Relaxed surfaces of CuTeCs (P4/nmm)

Miller indices refer to the conventional cell with roughly a = 4.6 Å, c = 8.4 Å. A slab's termination, or an adsorbate's site, needn't be the most stable one. Unless it was free, the lattice is the bulk crystal's, which may come from another functional.

A (111) slab (10 Cs, 10 Cu and 10 Te atoms), relaxed in r2SCAN+rVV10 with the first 10 atoms held:
30
Lattice="6.5278 0 0 3.2639 8.8178 0 0 0 30.5108" pbc="T T F"
Cs 3.264 3.133 12.678
Te 6.528 4.506 13.225
Te 3.264 7.089 14.254
Cs 6.528 8.462 14.801
Cu 4.896 5.193 15.255
Cu 8.16 5.193 15.255
Cs 6.528 1.925 15.71
Te 3.264 3.297 16.257
Te 6.528 5.881 17.286
Cs 3.264 7.254 17.833
Cs 6.528 5.611 7.974
Te 3.264 8.813 7.965
Cs 3.264 1.693 8.179
Cu 4.497 7.473 9.798
Cu 8.559 7.473 9.798
Te 3.264 5.181 9.957
Te 6.528 8.164 11.152
Cs 6.528 1.153 11.619
Cu 4.649 6.325 12.08
Cu 8.407 6.325 12.08
Cu 1.879 4.062 18.431
Cu 4.649 4.062 18.431
Cs 3.264 0.416 18.892
Te 6.528 2.223 19.359
Te 3.264 5.206 20.553
Cu 2.031 2.914 20.713
Cu 4.497 2.914 20.713
Cs 3.264 8.694 22.332
Te 3.264 1.574 22.546
Cs 6.528 4.776 22.537

A (111) slab (10 Cs, 10 Cu and 10 Te atoms), relaxed in r2SCAN+rVV10 with the first 12 atoms held:
30
Lattice="6.5278 0 0 3.2639 8.8178 0 0 0 31.5403" pbc="T T F"
Te 3.264 7.089 13.253
Cs 6.528 8.462 13.8
Cu 4.896 5.193 14.254
Cu 8.16 5.193 14.254
Cs 6.528 1.925 14.708
Te 3.264 3.297 15.255
Te 6.528 5.881 16.285
Cs 3.264 7.254 16.832
Cu 1.632 3.985 17.286
Cu 4.896 3.985 17.286
Cs 3.264 0.717 17.74
Te 6.528 2.089 18.287
Cs 5.878 6.27 7.124
Te 2.726 5.501 8.655
Cs 5.97 1.51 9.465
Cu 7.746 7.075 9.807
Te 5.763 8.499 10.034
Cu 3.679 6.88 10.664
Cs 3.071 3.077 11.52
Cu 8.144 5.944 11.854
Te 6.284 4.392 12.168
Te 3.507 4.787 19.372
Cu 1.647 3.235 19.686
Cs 6.721 6.102 20.021
Cu 6.113 2.299 20.876
Te 4.028 0.68 21.506
Cu 2.045 2.104 21.734
Cs 3.822 7.668 22.076
Te 7.066 3.677 22.886
Cs 3.914 2.908 24.416

A (001) slab (4 Cs, 4 Cu and 4 Te atoms), relaxed in r2SCAN+rVV10:
12
Lattice="4.6158 0 0 0 4.6158 0 0 0 30.3082" pbc="T T F"
Cs 3.462 3.462 7.913
Te 1.154 1.154 9.498
Cu 3.462 1.154 10.886
Cu 1.154 3.462 10.886
Te 3.462 3.462 12.284
Cs 1.154 1.154 13.846
Cs 3.462 3.462 16.462
Te 1.154 1.154 18.024
Cu 3.462 1.154 19.422
Cu 1.154 3.462 19.422
Te 3.462 3.462 20.81
Cs 1.154 1.154 22.395

A (113) slab (10 Cs, 10 Cu and 10 Te atoms), relaxed in r2SCAN+rVV10 with the first 8 atoms held:
30
Lattice="6.5278 0 0 3.2639 12.7662 0 0 0 27.0629" pbc="T T F"
Cs 3.264 9.923 12.379
Cs 3.264 5.845 12.59
Cu 1.632 0.249 13.531
Cu 4.896 0.249 13.531
Te 6.528 10.871 13.512
Te 3.264 2.393 13.551
Cs 6.528 7.42 14.473
Cs 6.528 3.341 14.684
Cs 6.528 2.628 7.713
Te 3.264 6.799 8.926
Te 3.264 2.581 9.055
Cs 6.528 8.026 9.546
Cu 2.01 4.717 9.773
Cu 4.518 4.717 9.773
Cs 6.528 12.038 10.146
Te 6.528 0.618 11.348
Cu 1.827 2.587 11.306
Cu 4.7 2.587 11.306
Te 6.528 4.766 11.312
Te 3.264 12.646 15.715
Te 3.264 8.499 15.751
Cu 5.091 10.677 15.757
Cu 7.964 10.677 15.757
Cs 3.264 1.227 16.917
Cu 5.273 8.547 17.29
Cu 7.782 8.547 17.29
Cs 3.264 5.239 17.517
Te 6.528 10.684 18.008
Te 6.528 6.466 18.137
Cs 3.264 10.637 19.35

A (110) slab (10 Cs, 10 Cu and 10 Te atoms), relaxed in r2SCAN+rVV10 with the first 14 atoms held:
30
Lattice="6.5278 0 0 0 8.1915 0 0 0 32.6994" pbc="T T F"
Cu 1.632 0 13.086
Cu 4.896 0 13.086
Te 0 1.391 14.718
Cs 3.264 2.868 14.718
Cs 0 5.323 14.718
Te 3.264 6.801 14.718
Cu 1.632 0 16.35
Cu 4.896 0 16.35
Te 3.264 1.391 17.982
Cs 0 2.868 17.982
Cs 3.264 5.323 17.982
Te 0 6.801 17.982
Cu 1.632 0 19.614
Cu 4.896 0 19.614
Cs 0 6.139 7.52
Te 3.264 7.454 8.165
Cu 1.995 7.875 10.336
Cu 4.533 7.875 10.336
Cs 0 2.494 10.41
Cs 3.264 5.096 11.408
Te 0 6.71 11.354
Te 3.264 1.518 11.61
Te 3.264 6.674 21.089
Te 0 1.481 21.346
Cs 3.264 3.095 21.292
Cs 0 5.698 22.29
Cu 1.995 0.316 22.363
Cu 4.533 0.316 22.363
Te 3.264 0.737 24.535
Cs 0 2.053 25.18

A (211) slab (12 Cs, 12 Cu and 12 Te atoms), relaxed in r2SCAN+rVV10 with the first 14 atoms held:
36
Lattice="9.4024 0 0 4.532 9.2731 0 0 0 29.3909" pbc="T T F"
Te 12.313 7.193 12.533
Te 6.491 1.997 12.854
Cu 9.969 6.042 13.194
Cs 6.337 5.519 13.494
Cs 0.799 0.184 13.895
Cu 11.102 8.934 14.195
Te 10.048 3.706 14.535
Te 8.757 7.782 14.856
Cu 7.703 2.554 15.196
Cs 4.071 2.031 15.496
Cs 3.065 5.969 15.897
Cu 8.836 5.446 16.197
Te 7.782 0.218 16.537
Te 6.491 4.295 16.858
Cs 7.849 2.218 8.112
Te 11.402 7.795 8.157
Cs 5.708 6.728 8.338
Te 0.939 0.582 10.169
Cu 12.668 8.372 10.268
Cu 10.859 6.628 10.397
Te 8.695 5.229 10.533
Cs 8.922 8.953 11.04
Cs 2.745 3.658 11.219
Cu 8.345 1.344 11.38
Cu 8.678 3.58 12.424
Cu 10.127 7.908 16.967
Cu 5.928 0.871 18.011
Cs 6.657 7.83 18.172
Cs 9.883 2.535 18.35
Te 10.11 6.259 18.858
Cu 7.946 4.859 18.994
Cu 6.137 3.116 19.123
Te 3.931 1.632 19.222
Cs 3.694 4.76 21.053
Te 7.403 3.693 21.234
Cs 10.956 9.27 21.279

A (103) slab (10 Cs, 10 Cu and 10 Te atoms), relaxed in r2SCAN+rVV10 with the first 12 atoms held:
30
Lattice="4.6158 0 0 0 16.0889 0 0 0 29.5428" pbc="T T F"
Cs 1.154 9.86 12.89
Te 3.462 12.599 12.987
Cu 3.462 15.294 13.009
Cu 1.154 13.307 14.184
Te 1.154 16.002 14.206
Cs 3.462 2.651 14.303
Cs 1.154 5.888 15.24
Te 3.462 8.626 15.337
Cu 3.462 11.321 15.359
Cu 1.154 9.334 16.534
Te 1.154 12.029 16.556
Cs 3.462 14.768 16.653
Cs 1.154 1.47 7.543
Te 3.462 4.396 8
Cu 1.154 4.198 9.333
Cu 3.462 3.26 10.334
Te 3.462 0.688 10.635
Cs 3.462 6.933 10.628
Cs 1.154 13.998 10.558
Cu 1.154 2.017 10.937
Te 1.154 4.423 11.883
Te 3.462 4.116 17.66
Cu 3.462 6.522 18.606
Cs 1.154 1.606 18.915
Te 1.154 7.851 18.908
Cs 3.462 10.63 18.984
Cu 1.154 5.279 19.209
Cu 3.462 4.341 20.21
Te 1.154 4.143 21.543
Cs 3.462 7.069 22

A (001) slab (6 Cs, 6 Cu and 6 Te atoms), relaxed in r2SCAN+rVV10 with the first 6 atoms held:
18
Lattice="4.6158 0 0 0 4.6158 0 0 0 38.4997" pbc="T T F"
Cs 3.462 3.462 16.381
Te 1.154 1.154 17.859
Cu 3.462 1.154 19.25
Cu 1.154 3.462 19.25
Te 3.462 3.462 20.641
Cs 1.154 1.154 22.118
Cs 3.462 3.462 7.802
Te 1.154 1.154 9.387
Cu 3.462 1.154 10.775
Cu 1.154 3.462 10.775
Te 3.462 3.462 12.174
Cs 1.154 1.154 13.731
Cs 3.462 3.462 24.769
Te 1.154 1.154 26.326
Cu 3.462 1.154 27.725
Cu 1.154 3.462 27.725
Te 3.462 3.462 29.112
Cs 1.154 1.154 30.698
